Relaxed crystal structures

Cs2Sn2Ge2O7 (P-3m1), relaxed in r2SCAN:
{"group": "P-3m1", "cell": {"a": 5.809, "c": 8.687}, "sites": [["Cs", "2d", "1/3", "2/3", 0.4031], ["Sn", "2d", "1/3", "2/3", 0.876], ["Ge", "2c", 0, 0, 0.2015], ["O", "1a", 0, 0, 0], ["O", "6i", 0.1649, 0.8351, 0.7333]]}

Na2Sn2Ge2O7 (P321), relaxed in r2SCAN:
{"group": "P321", "cell": {"a": 5.499, "c": 7.543}, "sites": [["Na", "2d", "1/3", "2/3", 0.436], ["Sn", "2d", "1/3", "2/3", 0.87], ["Ge", "2c", 0, 0, 0.2349], ["O", "1a", 0, 0, 0], ["O", "6g", 0.0819, 0.7456, 0.6967]]}

BaSrSnO4 (Cmc21), relaxed in r2SCAN:
{"group": "Cmc2_1", "cell": {"a": 5.808, "b": 12.965, "c": 5.828}, "sites": [["Sr", "4a", 0, 0.1065, 0.025], ["Ba", "4a", 0, 0.3992, 0.0132], ["Sn", "4a", 0, 0.7522, 0.0152], ["O", "4a", 0, 0.9125, -0.0124], ["O", "4a", 0, 0.5944, 0.0291], ["O", "8b", 0.2474, 0.7566, 0.2676]]}

SrCaSnO4 (P21), relaxed in r2SCAN:
{"group": "P2_1", "cell": {"a": 5.729, "b": 5.689, "c": 6.863, "beta": 116.42}, "sites": [["Ca", "2a", 0.1463, 0.035, 0.1991], ["Sr", "2a", 0.3896, 0.011, 0.7987], ["Sn", "2a", 0.7569, 0.0222, 0.5044], ["O", "2a", 0.94, -0.0561, 0.8325], ["O", "2a", 0.5499, 0.0775, 0.1773], ["O", "2a", 0.9846, 0.322, 0.5611], ["O", "2a", 0.4886, 0.2394, 0.5403]]}

BaPbSn2O6 (Imm2), relaxed in r2SCAN:
{"group": "Imm2", "cell": {"a": 5.813, "b": 8.214, "c": 5.84}, "sites": [["Pb", "2a", 0, 0, 0.508], ["Ba", "2b", 0, 0.5, 0.4574], ["Sn", "4d", 0, 0.252, -0.0449], ["O", "2a", 0, 0, -0.0552], ["O", "2b", 0, 0.5, -0.0731], ["O", "8e", 0.2586, 0.2677, 0.1918]]}

KNaSn2O3 (Cm), relaxed in PBEsol:
{"group": "Cm", "cell": {"a": 9.912, "b": 5.945, "c": 5.714, "beta": 124.04}, "sites": [["K", "2a", -0.015, 0, 0], ["Na", "2a", 0.5092, 0, 0.5405], ["Sn", "2a", 0.727, 0, 0.2163], ["Sn", "2a", 0.2579, 0, 0.7856], ["O", "2a", 0.4969, 0, 0.1339], ["O", "4b", 0.1782, 0.2569, -0.0813]]}

K2Sn2O3 (Cm), relaxed in PBEsol:
{"group": "Cm", "cell": {"a": 10.383, "b": 6.017, "c": 5.89, "beta": 126.41}, "sites": [["K", "2a", -0.015, 0, 0], ["K", "2a", 0.4786, 0, 0.5016], ["Sn", "2a", 0.7265, 0, 0.225], ["Sn", "2a", 0.2428, 0, 0.7759], ["O", "2a", 0.4881, 0, 0.0506], ["O", "4b", 0.2116, 0.2493, -0.0252]]}

CsKSn2O3 (Cm), relaxed in r2SCAN:
{"group": "Cm", "cell": {"a": 10.685, "b": 6.198, "c": 6.214, "beta": 125.62}, "sites": [["Cs", "2a", -0.02, 0, 0], ["K", "2a", 0.4881, 0, 0.5039], ["Sn", "2a", 0.7194, 0, 0.1988], ["Sn", "2a", 0.2525, 0, 0.8], ["O", "2a", 0.491, 0, 0.0615], ["O", "4b", 0.2104, 0.2527, -0.0339]]}

KTlSn2O3 (Cm), relaxed in r2SCAN:
{"group": "Cm", "cell": {"a": 10.221, "b": 5.97, "c": 6.123, "beta": 124.85}, "sites": [["K", "2a", -0.015, 0, 0], ["Tl", "2a", 0.4758, 0, 0.5125], ["Sn", "2a", 0.7251, 0, 0.207], ["Sn", "2a", 0.2504, 0, 0.7883], ["O", "2a", 0.4921, 0, 0.0839], ["O", "4b", 0.195, 0.2559, -0.0557]]}

KNaSn2O3 (P1), relaxed in PBEsol:
{"group": "P1", "cell": {"a": 8.123, "b": 5.924, "c": 5.797, "alpha": 88.71, "beta": 90.07, "gamma": 91.76}, "sites": [["Na", "1a", 0.005, 0.02, 0.985], ["Na", "1a", 0.5086, 0.9602, 0.0173], ["K", "1a", 0.4805, 0.4906, 0.5107], ["K", "1a", 0.9756, 0.4978, 0.5198], ["Sn", "1a", 0.7271, -0.0037, 0.4812], ["Sn", "1a", 0.2523, -0.014, 0.5381], ["Sn", "1a", 0.2203, 0.4926, 0.9973], ["Sn", "1a", 0.7389, 0.4769, 0.019], ["O", "1a", 0.4971, -0.0606, 0.6243], ["O", "1a", 0.9812, 0.3979, 0.0812], ["O", "1a", 0.2198, 0.2667, 0.7307], ["O", "1a", 0.1601, 0.7673, 0.7917], ["O", "1a", 0.6465, 0.2273, 0.238], ["O", "1a", 0.7157, 0.7399, 0.2443]]}

KNaSn2O3 (P1), relaxed in PBEsol:
{"group": "P1", "cell": {"a": 8.146, "b": 5.816, "c": 5.77, "alpha": 90.33, "beta": 90.72, "gamma": 90.09}, "sites": [["Na", "1a", 0, 0.93, 0.995], ["Na", "1a", 0.0233, 0.4176, 0.4291], ["K", "1a", 0.5237, 0.4422, 0.4396], ["K", "1a", 0.5035, -0.045, -0.0319], ["Sn", "1a", 0.7575, -0.0726, 0.4566], ["Sn", "1a", 0.2514, -0.0609, 0.4729], ["Sn", "1a", 0.2585, 0.4363, 0.914], ["Sn", "1a", 0.7961, 0.4381, -0.0247], ["O", "1a", 0.5064, 0.9782, 0.4951], ["O", "1a", 1.0359, 0.5308, 0.0366], ["O", "1a", 0.1926, 0.1225, 0.7699], ["O", "1a", 0.2394, 0.6131, 0.6057], ["O", "1a", 0.8071, 0.2013, 0.2437], ["O", "1a", 0.7237, 0.707, 0.1783]]}

K2PbSnO3 (P21), relaxed in r2SCAN:
{"group": "P2_1", "cell": {"a": 5.939, "b": 5.961, "c": 8.717, "beta": 91.61}, "sites": [["K", "2a", 0.2372, 0, 0.2619], ["K", "2a", 0.2465, 0.9957, 0.7338], ["Pb", "2a", 0.2734, 0.5002, 0.0077], ["Sn", "2a", 0.2351, 0.5004, 0.4909], ["O", "2a", 0.0118, 0.2393, 0.4962], ["O", "2a", 0.2628, 0.5104, 0.2601], ["O", "2a", 0.3986, 0.1592, 0.0008]]}

K2PbSnO3 (P21), relaxed in PBEsol:
{"group": "P2_1", "cell": {"a": 5.892, "b": 5.955, "c": 8.706, "beta": 92.08}, "sites": [["K", "2a", 0.2362, 0, 0.2628], ["K", "2a", 0.245, 0.9978, 0.7337], ["Pb", "2a", 0.2744, 0.5005, 0.0072], ["Sn", "2a", 0.2381, 0.502, 0.4914], ["O", "2a", 0.0171, 0.2357, 0.4917], ["O", "2a", 0.2661, 0.5217, 0.26], ["O", "2a", 0.3919, 0.1549, 0.0032]]}
